Relaxed structures from a DFT study of the midpoint of the slip by 1/2[1-11] on (110) in a random bcc W0.75V0.25 alloy

They can include metastable forms and reference structures, such as a clean host or a free molecule. Learned potentials proposed many of the starting structures, and made any amorphous part.

The alloy (18 V and 54 W atoms), relaxed in r2SCAN with the slip held at 50% of its length:
72
Lattice="7.2146 -5.1015 0 1.8037 10.203 0 -1.3527 0 13.4313" pbc="T T T"
W 3.122 -1.27 1.223
W 7.655 1.306 1.237
V 6.774 3.818 1.228
W 3.137 6.401 1.235
W 5.876 6.374 1.215
V 2.248 8.923 1.241
W 6.804 -3.843 1.254
W 5.876 -1.282 1.269
V 2.248 1.277 1.303
W 4.926 1.279 1.255
W 1.382 3.809 1.303
W 4.056 3.819 1.269
W 7.668 5.093 3.446
W 4.978 -2.542 3.48
W 1.362 0.032 3.458
W 4.052 0.025 3.485
W 6.779 -0.021 3.485
V 0.475 2.551 3.49
V 3.14 2.553 3.487
W 5.845 2.554 3.457
V 2.252 5.089 3.478
W 4.933 5.099 3.468
W 1.355 7.644 3.455
W 4.044 7.653 3.471
W 1.36 3.811 5.65
W 6.777 -3.808 5.658
W 3.164 -1.263 5.681
V 5.873 -1.271 5.672
V 2.257 1.288 5.672
W 4.947 1.282 5.696
W 7.677 1.268 5.677
W 4.035 3.823 5.688
W 6.744 3.821 5.692
V 3.158 6.37 5.671
W 5.846 6.38 5.683
W 2.261 8.922 5.672
W 4.959 -2.543 7.871
W 1.359 0.002 7.883
W 4.058 0.019 7.887
W 6.767 0.016 7.882
W 0.471 2.557 7.862
V 3.169 2.554 7.87
V 5.855 2.557 7.885
W 2.277 5.098 7.87
V 4.952 5.09 7.872
W 7.65 5.092 7.883
W 1.343 7.646 7.899
W 4.053 7.642 7.882
W 4.075 3.824 10.05
V 3.136 -1.283 10.082
W 5.857 -1.271 10.091
W -0.442 1.258 10.097
W 2.265 1.265 10.073
W 4.984 1.291 10.075
W 1.355 3.835 10.083
W 6.777 3.793 10.083
V 0.45 6.393 10.09
W 3.143 6.406 10.092
W 5.845 6.377 10.073
V 2.254 8.913 10.09
W 4.908 -2.568 12.291
W 1.352 -0.037 12.306
W 4.046 -0.016 12.28
W 6.774 0.04 12.305
W 3.193 2.563 12.29
V 5.897 2.551 12.295
W 7.669 5.043 12.317
W 2.253 5.143 12.296
W 4.964 5.085 12.316
V 1.357 7.662 12.308
V 4.024 7.661 12.265
W 0.447 2.539 12.351

The alloy (18 V and 54 W atoms), relaxed in r2SCAN with the slip held at 50% of its length:
72
Lattice="7.2146 -5.1015 0 1.8037 10.203 0 0.4509 -1.2754 13.4289" pbc="T T T"
V 1.794 -1.286 1.026
V 8.126 3.807 1.039
W 1.804 6.441 1.049
W 4.504 6.441 1.046
W 5.418 -3.853 1.085
W 4.482 -1.279 1.069
W 7.218 -1.286 1.096
W 0.939 1.226 1.131
V 3.598 1.254 1.132
W 6.286 1.29 1.106
W 2.721 3.826 1.138
W 5.41 3.827 1.11
W 3.147 -1.227 3.43
W 6.741 3.817 3.446
W 2.256 8.94 3.384
W 6.788 -3.79 3.49
W 5.844 -1.225 3.491
V 2.294 1.294 3.483
V 4.923 1.286 3.464
W 7.652 1.255 3.459
W 1.372 3.779 3.502
V 4.068 3.8 3.513
W 3.167 6.332 3.463
W 5.846 6.369 3.478
W 4.958 -2.532 5.687
V 7.676 -2.548 5.688
W 1.366 0.014 5.658
V 4.054 0.018 5.683
W 6.743 0.013 5.709
W 3.171 2.532 5.668
W 5.847 2.546 5.701
W 8.552 2.546 5.685
W 2.266 5.092 5.696
V 4.969 5.089 5.685
W 7.654 5.101 5.684
W 4.058 7.65 5.672
W 6.761 -3.819 7.879
W 3.162 -1.276 7.894
W 5.858 -1.256 7.899
W 2.272 1.279 7.873
V 4.973 1.28 7.883
V 7.659 1.282 7.894
W 1.353 3.846 7.894
W 4.082 3.823 7.883
V 6.76 3.814 7.875
W 3.148 6.371 7.908
W 5.859 6.367 7.89
W 2.241 8.916 7.889
V 4.947 -2.562 10.097
W 7.657 -2.547 10.096
W 1.36 -0.022 10.096
W 4.07 -0.013 10.085
W 6.783 0.018 10.091
W 5.873 2.548 10.066
W 8.576 2.52 10.086
W 3.159 2.562 10.088
V 2.252 5.12 10.101
W 4.949 5.131 10.099
W 7.649 5.105 10.079
V 4.067 7.637 10.101
W 6.748 -3.843 12.296
W 3.158 -1.313 12.3
W 5.848 -1.279 12.291
W 2.268 1.262 12.323
W 4.973 1.276 12.318
V 7.677 1.283 12.299
W 6.767 3.818 12.296
W 1.352 3.854 12.293
W 4.05 3.855 12.291
V 3.15 6.387 12.274
V 5.845 6.385 12.273
W 2.265 8.877 12.301

The alloy (18 V and 54 W atoms), relaxed in r2SCAN with the slip held at 50% of its length:
72
Lattice="7.2146 -5.1015 0 1.8037 10.203 0 -0.4509 1.2754 13.433" pbc="T T T"
W 4.48 -1.272 1.066
W 7.219 -1.282 1.085
W 0.925 1.254 1.088
V 3.603 1.275 1.083
W 6.3 1.294 1.069
W 2.718 3.816 1.112
W 5.411 3.82 1.089
V 8.13 3.812 1.073
W 1.808 6.409 1.066
W 4.498 6.404 1.08
W 7.213 6.369 1.081
V 3.602 8.917 1.063
W 6.328 -2.544 3.307
W 2.708 0.037 3.261
W 5.41 0.045 3.302
V 4.471 2.548 3.306
W 7.2 2.549 3.286
V 1.844 2.563 3.296
W 0.923 5.074 3.321
V 3.608 5.086 3.284
W 6.28 5.086 3.301
W 2.72 7.644 3.313
W 5.388 7.669 3.323
W 1.806 10.178 3.276
W 0.481 2.577 5.648
V 3.162 2.553 5.645
W 4.937 -2.553 5.705
W 1.357 -0.008 5.673
W 4.067 0.019 5.668
V 6.765 0.014 5.689
W 5.829 2.55 5.658
W 2.271 5.093 5.654
W 4.943 5.095 5.689
W 7.644 5.09 5.707
W 1.362 7.644 5.69
V 4.067 7.65 5.726
W 6.752 -3.845 7.906
W 3.151 -1.28 7.912
W 5.862 -1.268 7.884
W 2.262 1.271 7.896
W 4.955 1.298 7.897
W 7.665 1.296 7.89
W 1.375 3.826 7.875
V 4.073 3.832 7.88
V 6.751 3.833 7.901
W 3.182 6.377 7.896
V 5.856 6.367 7.906
W 2.245 8.921 7.927
W 4.944 -2.549 10.094
V 1.36 -0.016 10.124
V 4.043 -0.011 10.1
W 6.755 0.005 10.098
W 0.458 2.527 10.103
W 3.167 2.536 10.092
W 5.882 2.569 10.091
W 2.256 5.114 10.092
W 4.972 5.1 10.078
W 7.676 5.069 10.107
V 1.352 7.671 10.109
W 4.046 7.683 10.122
W 6.772 -3.873 12.322
V 3.139 -1.27 12.304
W 5.838 -1.288 12.295
W 2.256 1.235 12.307
W 4.949 1.268 12.293
W 7.665 1.308 12.293
W 1.361 3.819 12.318
W 4.073 3.825 12.313
V 6.783 3.83 12.309
W 3.147 6.408 12.305
W 5.864 6.368 12.315
V 2.253 8.935 12.31

The alloy (18 V and 54 W atoms), relaxed in r2SCAN with the slip held at 50% of its length:
72
Lattice="7.2146 -5.1015 0 1.8037 10.203 0 1.3527 0 13.4282" pbc="T T T"
W 4.48 -1.274 1.073
W 7.218 -1.279 1.088
W 0.925 1.255 1.1
V 3.604 1.274 1.092
W 6.302 1.294 1.074
W 2.719 3.816 1.121
W 5.413 3.818 1.109
V 8.125 3.816 1.09
W 1.804 6.408 1.077
W 4.498 6.398 1.093
W 7.219 6.365 1.096
V 3.601 8.923 1.084
W 6.332 -2.544 3.314
W 2.711 0.028 3.269
W 5.402 0.024 3.281
W 8.13 -0.011 3.303
V 1.822 2.554 3.275
V 4.489 2.551 3.29
W 7.2 2.558 3.299
V 3.607 5.094 3.303
W 6.294 5.095 3.316
W 9.02 5.09 3.292
W 2.706 7.645 3.291
W 5.403 7.647 3.307
V 3.604 1.285 5.44
W 4.53 -1.257 5.513
V 7.229 -1.271 5.474
W 0.933 1.312 5.489
W 6.29 1.271 5.533
W 2.693 3.812 5.466
W 5.358 3.809 5.521
W 1.813 6.38 5.539
V 4.5 6.362 5.495
W 3.632 8.919 5.509
W 8.111 3.831 5.587
W 7.209 6.375 5.565
W 3.19 2.546 7.83
W 4.95 -2.549 7.93
W 7.66 -2.545 7.863
W 1.32 -0.024 7.899
W 4.052 0.002 7.87
W 6.757 0.012 7.876
V 5.897 2.567 7.904
V 8.559 2.56 7.929
W 2.273 5.134 7.894
W 4.995 5.104 7.878
V 7.664 5.084 7.936
W 4.027 7.636 7.893
W 6.746 -3.822 10.108
V 3.158 -1.291 10.137
V 5.845 -1.279 10.109
W 8.563 -1.275 10.093
W 2.26 1.252 10.097
W 4.968 1.259 10.089
W 7.687 1.288 10.103
W 4.061 3.833 10.092
W 6.776 3.826 10.095
W 9.484 3.793 10.121
V 3.162 6.398 10.121
W 5.847 6.41 10.134
W 7.642 -2.562 12.302
V 4.941 -2.543 12.315
W 1.36 -0.047 12.334
W 4.058 -0.037 12.316
W 6.752 -0.007 12.294
W 3.165 2.543 12.32
W 5.876 2.548 12.322
V 8.587 2.553 12.317
W 2.258 5.13 12.298
W 4.951 5.131 12.315
W 7.668 5.094 12.327
V 4.057 7.661 12.317

The alloy (18 V and 54 W atoms), relaxed in r2SCAN with the slip held at 50% of its length:
72
Lattice="7.2146 -5.1015 0 1.8037 10.203 0 -1.3527 0 13.4331" pbc="T T T"
W 5.415 -3.839 1.1
V 1.797 -1.279 1.093
W 4.482 -1.274 1.089
W 7.22 -1.28 1.101
W 0.924 1.257 1.113
V 3.601 1.277 1.111
W 6.301 1.293 1.079
W 2.721 3.816 1.128
W 5.412 3.818 1.11
V 8.122 3.817 1.087
W 1.805 6.406 1.079
W 4.5 6.397 1.093
W 3.595 -2.55 3.313
W 6.332 -2.542 3.323
W 0.002 -0.01 3.293
W 2.71 0.03 3.288
W 5.404 0.024 3.298
V 1.824 2.552 3.303
V 4.489 2.555 3.3
W 7.2 2.553 3.287
W 0.921 5.084 3.306
V 3.606 5.092 3.307
W 6.285 5.096 3.312
W 2.71 7.644 3.291
W 5.399 -3.824 5.53
W 1.812 -1.276 5.513
W 4.514 -1.26 5.51
V 7.225 -1.274 5.494
W 0.918 1.291 5.498
V 3.608 1.293 5.482
W 6.302 1.284 5.51
W 2.712 3.811 5.473
W 5.387 3.822 5.512
W 8.1 3.819 5.535
W 1.814 6.366 5.509
V 4.506 6.369 5.511
W 3.603 -2.566 7.741
W 6.328 -2.541 7.715
W 2.708 0.011 7.737
W 5.413 0.037 7.698
V 7.179 2.548 7.736
W 1.839 2.562 7.7
V 4.52 2.551 7.683
W 0.912 5.126 7.737
W 3.653 5.097 7.711
V 6.302 5.07 7.705
W -0.03 -0.025 7.768
W 2.685 7.656 7.759
V 3.129 -1.296 10.131
W 5.833 -1.272 10.1
W -0.442 1.245 10.124
W 2.266 1.239 10.119
W 4.998 1.298 10.076
W 1.337 3.847 10.103
W 4.075 3.817 10.072
W 6.81 3.799 10.062
V 0.456 6.418 10.105
W 3.128 6.422 10.126
W 5.838 6.374 10.085
V 2.272 8.907 10.164
W 4.937 -2.563 12.318
W 4.045 -0.009 12.315
W 6.761 0.036 12.303
W 0.46 2.547 12.339
W 3.175 2.547 12.328
V 5.88 2.557 12.319
W 2.245 5.131 12.319
W 4.968 5.089 12.318
W 7.673 5.051 12.343
V 1.345 7.665 12.325
V 4.044 7.655 12.332
W 1.353 -0.04 12.351

The alloy (18 V and 54 W atoms), relaxed in r2SCAN with the slip held at 50% of its length:
72
Lattice="7.2146 -5.1015 0 1.8037 10.203 0 0.4509 -1.2754 13.4302" pbc="T T T"
W 5.416 -3.836 1.107
V 1.8 -1.274 1.096
W 4.474 -1.266 1.092
W 7.214 -1.281 1.111
W 0.932 1.253 1.11
V 3.604 1.278 1.123
W 6.298 1.293 1.093
W 2.721 3.813 1.142
W 5.416 3.816 1.123
V 8.129 3.815 1.091
W 1.802 6.401 1.096
W 4.495 6.397 1.107
W 7.216 -5.11 3.296
W 3.596 -2.549 3.322
W 6.331 -2.541 3.328
W 2.71 0.033 3.298
W 5.402 0.027 3.314
W 8.134 -0.019 3.321
V 1.824 2.553 3.313
V 4.488 2.555 3.317
W 7.201 2.552 3.3
V 3.609 5.089 3.316
W 6.286 5.093 3.321
W 2.71 7.643 3.301
W 5.393 -3.823 5.532
W 1.812 -1.281 5.514
W 4.516 -1.26 5.519
V 7.225 -1.271 5.508
W 0.913 1.295 5.497
V 3.608 1.29 5.503
W 6.302 1.281 5.532
W 2.713 3.812 5.485
W 5.388 3.822 5.529
W 8.097 3.817 5.537
W 1.818 6.368 5.517
V 4.511 6.37 5.521
W 7.202 -5.109 7.722
W 3.597 -2.562 7.734
W 6.305 -2.541 7.713
W 2.718 0.003 7.715
W 5.412 0.021 7.722
W 8.119 0.019 7.725
V 7.215 2.547 7.726
W 1.821 2.559 7.694
V 4.525 2.551 7.705
W 3.628 5.101 7.716
V 6.299 5.096 7.718
W 2.7 7.639 7.753
V 1.812 -1.284 9.927
V 4.487 -1.282 9.917
W 7.204 -1.275 9.932
W 0.91 1.252 9.927
W 3.622 1.267 9.916
W 2.717 3.838 9.92
W 5.422 3.827 9.896
W 8.128 3.804 9.922
W 5.379 -3.83 9.952
W 6.346 1.293 9.952
V 1.809 6.384 9.985
W 4.488 6.4 10.008
W 6.744 -3.847 12.314
W 3.15 -1.322 12.28
W 5.836 -1.279 12.297
W 2.273 1.26 12.335
W 4.975 1.276 12.328
V 7.692 1.299 12.318
W 6.771 3.816 12.32
W 1.351 3.863 12.318
W 4.062 3.868 12.319
V 3.145 6.379 12.331
W 2.266 8.876 12.309
V 5.834 6.375 12.35

The alloy (18 V and 54 W atoms), relaxed in r2SCAN with the slip held at 50% of its length:
72
Lattice="7.2151 -5.1019 0 1.8038 10.2038 0 -1.3528 0 13.4321" pbc="T T T"
V 7.636 1.308 1.23
W 4.103 3.827 1.221
V 6.767 3.794 1.236
W 3.129 6.363 1.212
W 5.879 6.39 1.232
W 6.767 -3.836 1.287
W 3.167 -1.27 1.258
W 5.85 -1.246 1.284
W 2.282 1.264 1.278
V 4.963 1.279 1.288
W 1.348 3.845 1.257
W 2.245 8.924 1.252
V 4.956 -2.548 3.492
V 1.356 0 3.488
V 4.055 -0.009 3.473
W 6.742 0.009 3.466
W 0.432 2.53 3.494
W 3.158 2.522 3.472
W 5.866 2.551 3.45
W 2.251 5.108 3.454
W 4.993 5.116 3.472
W 7.667 5.116 3.489
W 1.346 7.672 3.456
W 4.082 7.675 3.47
V 6.749 -3.839 5.671
W 3.159 -1.274 5.676
W 5.847 -1.296 5.668
W 2.234 1.248 5.68
W 4.949 1.261 5.677
W 7.668 1.301 5.687
W 1.35 3.823 5.684
W 4.081 3.833 5.67
V 6.773 3.839 5.675
W 3.171 6.392 5.678
V 5.88 6.377 5.662
W 2.237 8.952 5.686
W 7.679 5.087 7.847
W 4.95 -2.556 7.86
V 1.348 -0.005 7.871
V 4.049 -0.001 7.889
W 6.752 0.012 7.897
W 0.449 2.529 7.873
W 3.164 2.525 7.884
W 5.875 2.537 7.88
W 2.253 5.127 7.902
W 4.973 5.108 7.862
V 1.352 7.657 7.88
W 4.04 7.664 7.883
W 3.151 -1.271 10.076
W 5.848 -1.249 10.088
W -0.452 1.265 10.076
W 2.278 1.264 10.071
V 4.972 1.276 10.087
W 4.066 3.824 10.1
W 6.767 3.788 10.084
W 1.355 3.851 10.1
V 0.449 6.381 10.077
V 3.145 6.376 10.086
W 5.834 6.375 10.094
W 2.259 8.895 10.053
W 4.928 -2.55 12.316
W 1.362 -0.03 12.292
W 4.093 0.03 12.328
W 6.796 0.061 12.315
V 5.876 2.548 12.322
W 0.462 2.563 12.304
W 3.189 2.555 12.33
V 2.259 5.122 12.261
W 4.917 5.088 12.331
W 7.643 5.081 12.298
W 1.354 7.611 12.268
V 4.032 7.634 12.272

The alloy (18 V and 54 W atoms), relaxed in r2SCAN with the slip held at 50% of its length:
72
Lattice="7.2151 -5.1019 0 1.8038 10.2038 0 0.4509 -1.2755 13.4265" pbc="T T T"
V 6.343 1.297 1.042
V 1.785 6.396 1.031
W 5.421 -3.851 1.127
W 1.788 -1.299 1.122
W 4.507 -1.283 1.15
W 7.207 -1.219 1.113
W 0.883 1.276 1.14
W 3.621 1.292 1.095
W 5.453 3.802 1.061
V 8.117 3.775 1.062
W 2.712 3.89 1.058
W 4.497 6.364 1.056
W 4.973 1.23 3.434
W 7.667 1.273 3.399
W 3.146 6.417 3.427
V 6.759 -3.818 3.533
V 3.16 -1.269 3.513
V 5.848 -1.301 3.491
W 2.228 1.222 3.504
W 1.333 3.802 3.469
W 4.065 3.821 3.453
W 6.803 3.87 3.454
W 5.888 6.427 3.479
W 2.25 8.966 3.47
W 7.649 -2.571 5.689
W 4.957 -2.546 5.706
V 1.342 -0.017 5.696
W 4.045 -0.03 5.691
W 6.757 -0.013 5.674
W 3.162 2.545 5.684
W 5.892 2.554 5.661
V 8.575 2.561 5.678
W 2.252 5.132 5.679
W 4.966 5.119 5.679
V 7.683 5.102 5.676
W 4.032 7.679 5.694
W 6.753 -3.832 7.879
V 3.151 -1.281 7.889
V 5.854 -1.275 7.903
W 2.254 1.252 7.882
W 4.97 1.251 7.885
W 7.682 1.261 7.885
W 1.344 3.84 7.9
W 6.776 3.835 7.863
W 4.055 3.854 7.903
V 3.154 6.379 7.886
W 5.838 6.388 7.9
W 2.268 8.91 7.863
W 4.953 -2.546 10.094
W 7.657 -2.524 10.092
W 1.352 -0.017 10.094
W 4.072 -0.008 10.076
V 6.774 0.005 10.082
W 8.575 2.512 10.088
W 3.158 2.578 10.098
W 5.866 2.553 10.092
V 2.26 5.105 10.089
V 4.946 5.1 10.097
W 7.641 5.099 10.103
W 4.063 7.615 10.081
W 6.742 -3.824 12.318
W 3.162 -1.296 12.315
W 5.876 -1.255 12.301
W 2.253 1.29 12.305
W 4.984 1.282 12.287
V 7.678 1.261 12.282
V 4.059 3.849 12.272
W 6.753 3.819 12.294
W 1.363 3.878 12.284
W 3.157 6.344 12.287
V 5.856 6.361 12.303
W 2.244 8.9 12.323

The alloy (18 V and 54 W atoms), relaxed in r2SCAN with the slip held at 50% of its length:
72
Lattice="7.2151 -5.1019 0 1.8038 10.2038 0 -0.4509 1.2755 13.434" pbc="T T T"
W 4.515 -1.27 1.087
W 7.208 -1.248 1.09
W 0.896 1.275 1.104
W 3.62 1.274 1.097
V 6.331 1.289 1.069
W 5.439 3.812 1.07
V 8.112 3.805 1.069
W 2.71 3.852 1.067
V 1.794 6.391 1.051
W 4.502 6.374 1.06
W 7.217 6.374 1.102
W 3.597 8.918 1.087
V 6.312 -2.519 3.343
V 2.719 0.002 3.293
V 5.4 -0.007 3.262
W 1.774 2.53 3.337
W 4.512 2.507 3.297
W 7.216 2.533 3.254
W 0.878 5.11 3.265
W 3.608 5.103 3.278
W 6.343 5.118 3.329
W 2.699 7.661 3.272
W 5.446 7.693 3.33
W 1.802 10.215 3.334
W 4.067 -0.025 5.63
W 6.748 -0.034 5.645
V 4.988 -2.562 5.662
W 1.333 0.041 5.676
V 0.422 2.528 5.676
W 3.13 2.511 5.704
W 5.86 2.534 5.692
W 2.247 5.104 5.68
W 4.988 5.115 5.69
V 7.68 5.118 5.728
W 1.354 7.705 5.686
W 4.066 7.685 5.686
W 6.779 -3.843 7.873
W 3.139 -1.266 7.896
W 5.851 -1.277 7.868
V 2.254 1.265 7.886
V 4.954 1.272 7.9
W 7.654 1.292 7.911
W 1.348 3.811 7.882
W 4.068 3.804 7.903
W 6.782 3.809 7.914
W 3.147 6.408 7.919
W 5.87 6.385 7.888
V 2.253 8.925 7.914
W 4.935 -2.553 10.11
W 1.358 -0.04 10.088
W 4.052 0.004 10.094
W 6.756 0.028 10.098
W 0.451 2.535 10.093
W 3.173 2.543 10.084
V 5.874 2.556 10.101
W 2.256 5.129 10.112
W 4.962 5.104 10.112
W 7.67 5.063 10.112
V 1.358 7.653 10.11
V 4.043 7.652 10.112
W 6.751 -3.853 12.325
V 3.148 -1.29 12.305
W 5.844 -1.276 12.311
W 2.259 1.255 12.304
W 4.977 1.3 12.304
W 7.68 1.321 12.306
W 1.356 3.839 12.307
W 4.08 3.836 12.307
V 6.772 3.817 12.313
V 3.158 6.395 12.299
W 5.848 6.375 12.312
W 2.252 8.893 12.307

The alloy (18 V and 54 W atoms), relaxed in r2SCAN with the slip held at 50% of its length:
72
Lattice="7.2151 -5.1019 0 1.8038 10.2038 0 1.3528 0 13.4341" pbc="T T T"
W 4.514 -1.267 1.095
W 7.207 -1.249 1.103
W 0.898 1.272 1.103
W 3.626 1.27 1.107
V 6.331 1.287 1.093
W 2.711 3.85 1.082
W 5.439 3.815 1.084
V 8.116 3.808 1.084
V 1.792 6.389 1.075
W 4.496 6.376 1.063
W 7.214 6.377 1.093
W 3.597 8.92 1.085
V 6.308 -2.544 3.302
V 2.71 0.004 3.295
V 5.406 -0.005 3.284
W 8.095 0.006 3.276
W 1.791 2.536 3.313
W 4.516 2.525 3.302
W 7.22 2.548 3.272
W 3.607 5.108 3.293
W 6.34 5.112 3.311
W 9.023 5.114 3.305
W 2.696 7.666 3.28
W 5.426 7.672 3.297
W 4.514 -1.273 5.501
W 7.194 -1.3 5.511
W 3.566 1.239 5.528
V 0.876 1.262 5.474
W 6.289 1.256 5.516
W 2.697 3.82 5.525
W 5.447 3.845 5.528
V 8.125 3.848 5.485
W 1.8 6.396 5.508
W 4.554 6.402 5.544
V 7.256 6.383 5.483
W 3.582 8.944 5.524
W 7.659 5.1 7.829
W 4.918 -2.55 7.854
W 7.645 -2.546 7.857
W 1.387 -0.011 7.86
V 4.075 -0.017 7.904
V 6.76 -0.005 7.91
W 3.168 2.534 7.911
W 5.881 2.515 7.903
W 8.584 2.545 7.884
W 2.235 5.126 7.927
W 4.944 5.142 7.933
V 4.056 7.648 7.927
W 6.734 -3.832 10.096
W 3.16 -1.316 10.091
W 5.857 -1.278 10.099
W 8.56 -1.245 10.116
W 2.255 1.262 10.105
W 4.984 1.264 10.103
V 7.676 1.28 10.121
W 6.769 3.828 10.115
W 9.466 3.788 10.11
W 4.066 3.858 10.134
V 3.154 6.384 10.13
V 5.853 6.376 10.121
V 4.95 -2.566 12.301
W 7.647 -2.552 12.316
W 1.336 -0.027 12.328
W 4.064 -0.02 12.313
W 6.784 0.023 12.322
V 8.575 2.543 12.327
W 3.162 2.563 12.321
W 5.889 2.559 12.322
W 2.269 5.148 12.325
V 4.963 5.12 12.311
W 7.651 5.099 12.317
W 4.053 7.62 12.315

The alloy (18 V and 54 W atoms), relaxed in r2SCAN with the slip held at 50% of its length:
72
Lattice="7.2151 -5.1019 0 1.8038 10.2038 0 -1.3528 0 13.4294" pbc="T T T"
W 5.412 -3.826 1.105
W 1.792 -1.281 1.099
W 4.515 -1.266 1.105
W 7.209 -1.25 1.107
W 0.897 1.273 1.111
W 3.624 1.269 1.113
V 6.331 1.284 1.108
W 2.71 3.847 1.09
W 5.44 3.813 1.098
V 8.116 3.811 1.098
V 1.791 6.391 1.093
W 4.495 6.376 1.079
W 3.626 -2.531 3.302
V 6.311 -2.547 3.313
W 0.003 0.015 3.317
V 2.707 0.006 3.304
V 5.407 -0.006 3.288
W 1.786 2.537 3.315
W 4.511 2.522 3.309
W 7.22 2.548 3.291
W 0.884 5.11 3.29
W 3.607 5.107 3.301
W 6.342 5.111 3.324
W 2.697 7.668 3.295
V 5.427 -3.828 5.494
W 4.512 -1.267 5.484
W 7.194 -1.295 5.489
W 1.787 -1.248 5.509
W 3.591 1.249 5.507
V 0.889 1.264 5.483
W 6.305 1.262 5.513
W 2.7 3.822 5.529
W 5.434 3.828 5.529
V 8.132 3.837 5.508
W 1.804 6.4 5.531
W 4.518 6.389 5.517
W 6.291 -2.551 7.683
W 3.593 -2.517 7.709
W 0.029 -0.018 7.686
V 2.692 -0.006 7.683
V 5.387 0.005 7.73
W 1.791 2.514 7.709
W 6.352 5.11 7.706
V 2.708 7.655 7.721
W 4.517 2.506 7.768
W 7.25 2.544 7.75
W 0.867 5.106 7.76
W 3.6 5.132 7.777
W 3.152 -1.275 10.084
W 5.869 -1.232 10.069
W -0.452 1.265 10.089
W 2.295 1.271 10.065
V 4.992 1.276 10.11
W 4.057 3.825 10.134
W 6.743 3.77 10.127
W 1.368 3.876 10.121
V 0.453 6.375 10.149
V 3.137 6.385 10.118
W 5.812 6.368 10.106
W 2.248 8.871 10.083
W 4.941 -2.546 12.311
W 1.363 -0.02 12.309
W 4.078 0.023 12.317
W 6.775 0.043 12.331
W 0.457 2.559 12.309
W 3.184 2.555 12.328
V 2.253 5.121 12.33
W 4.945 5.102 12.333
W 7.654 5.077 12.331
W 1.346 7.618 12.332
V 4.043 7.64 12.314
V 5.873 2.54 12.352

The alloy (18 V and 54 W atoms), relaxed in r2SCAN with the slip held at 50% of its length:
72
Lattice="7.2151 -5.1019 0 1.8038 10.2038 0 0.4509 -1.2755 13.4315" pbc="T T T"
W 5.414 -3.827 1.116
W 1.793 -1.279 1.103
W 4.509 -1.263 1.125
W 7.2 -1.253 1.131
W 0.903 1.268 1.122
W 3.629 1.268 1.117
V 6.331 1.291 1.112
W 2.709 3.842 1.099
W 5.443 3.81 1.099
V 8.12 3.808 1.095
V 1.788 6.396 1.097
W 4.493 6.38 1.081
W 7.218 -5.086 3.331
W 3.624 -2.529 3.316
V 6.312 -2.548 3.324
V 2.705 0.004 3.32
V 5.406 -0.009 3.305
W 8.1 0.008 3.299
W 1.789 2.532 3.326
W 4.513 2.521 3.312
W 7.221 2.548 3.296
W 3.606 5.108 3.304
W 6.342 5.114 3.328
W 2.696 7.673 3.303
V 5.428 -3.826 5.508
W 4.515 -1.274 5.507
W 7.201 -1.297 5.502
W 1.786 -1.25 5.526
W 3.588 1.247 5.515
V 0.887 1.263 5.507
W 6.305 1.261 5.513
W 2.703 3.822 5.525
W 5.433 3.832 5.521
V 8.122 3.842 5.522
W 1.804 6.403 5.532
W 4.52 6.393 5.523
W 7.227 -5.112 7.683
W 6.3 -2.557 7.697
W 3.59 -2.538 7.724
V 2.703 -0.007 7.697
V 5.407 -0.004 7.721
W 8.107 0.009 7.744
W 1.799 2.528 7.71
W 4.517 2.526 7.728
W 7.23 2.535 7.728
W 6.321 5.113 7.713
V 2.707 7.656 7.722
W 3.602 5.127 7.755
W 1.798 -1.319 9.903
W 4.514 -1.252 9.906
W 7.213 -1.246 9.939
W 0.904 1.253 9.911
W 3.622 1.264 9.908
V 6.336 1.286 9.942
W 8.122 3.79 9.922
W 5.375 -3.839 9.967
W 5.403 3.813 9.974
W 2.714 3.864 9.982
V 1.802 6.372 9.958
V 4.497 6.383 9.95
W 6.745 -3.827 12.333
W 3.161 -1.304 12.306
W 5.876 -1.248 12.333
W 2.261 1.293 12.32
W 4.998 1.304 12.291
V 7.672 1.284 12.298
W 6.751 3.821 12.325
W 3.15 6.336 12.276
V 5.842 6.351 12.321
W 2.243 8.88 12.325
V 4.06 3.834 12.357
W 1.37 3.888 12.355

The alloy (18 V and 54 W atoms), relaxed in r2SCAN with the slip held at 50% of its length:
72
Lattice="7.2147 -5.1016 0 1.8037 10.2032 0 -1.3528 0 13.4327" pbc="T T T"
W 7.62 1.276 1.234
W 1.367 3.825 1.225
W 4.092 3.813 1.227
W 3.164 6.382 1.193
W 2.232 8.908 1.218
W 6.785 -3.824 1.269
W 3.139 -1.265 1.263
W 5.836 -1.264 1.288
V 2.274 1.277 1.261
V 4.946 1.292 1.287
V 6.75 3.804 1.282
W 5.882 6.374 1.283
V 4.945 -2.555 3.484
W 1.359 -0.016 3.457
W 4.053 -0.005 3.465
W 6.76 0.016 3.474
W 0.457 2.559 3.484
W 3.169 2.552 3.466
V 5.855 2.558 3.458
W 2.269 5.101 3.48
W 4.964 5.103 3.484
W 7.647 5.101 3.464
V 4.064 7.64 3.472
W 1.351 7.652 3.453
W 6.744 -3.823 5.666
W 3.156 -1.308 5.668
W 5.867 -1.284 5.666
W 2.251 1.29 5.682
W 4.966 1.302 5.659
W 7.691 1.273 5.689
V 1.367 3.832 5.681
V 4.048 3.833 5.669
W 6.741 3.827 5.661
W 3.178 6.364 5.693
V 5.845 6.379 5.662
W 2.259 8.905 5.689
W 4.938 -2.559 7.867
W 1.35 -0.025 7.903
W 4.051 0.003 7.881
W 6.797 0.007 7.876
W 0.466 2.558 7.878
W 3.154 2.576 7.874
W 5.873 2.564 7.872
V 2.269 5.117 7.872
W 4.93 5.125 7.857
W 7.662 5.084 7.872
V 1.379 7.64 7.898
V 4.04 7.643 7.884
W 3.121 -1.271 10.079
W 5.861 -1.273 10.1
W -0.431 1.258 10.084
V 2.258 1.272 10.087
W 4.961 1.282 10.098
W 1.374 3.84 10.091
W 6.791 3.818 10.088
W 4.045 3.853 10.088
W 0.493 6.384 10.087
V 3.138 6.392 10.074
W 5.83 6.381 10.077
V 2.264 8.906 10.069
W 4.949 -2.547 12.314
W 1.363 -0.003 12.302
W 4.08 0.018 12.337
V 6.793 0.016 12.286
W 3.153 2.549 12.321
W 0.461 2.566 12.314
W 5.904 2.55 12.331
V 2.23 5.122 12.28
W 4.909 5.09 12.335
W 7.681 5.081 12.289
V 1.367 7.63 12.252
W 3.995 7.626 12.282
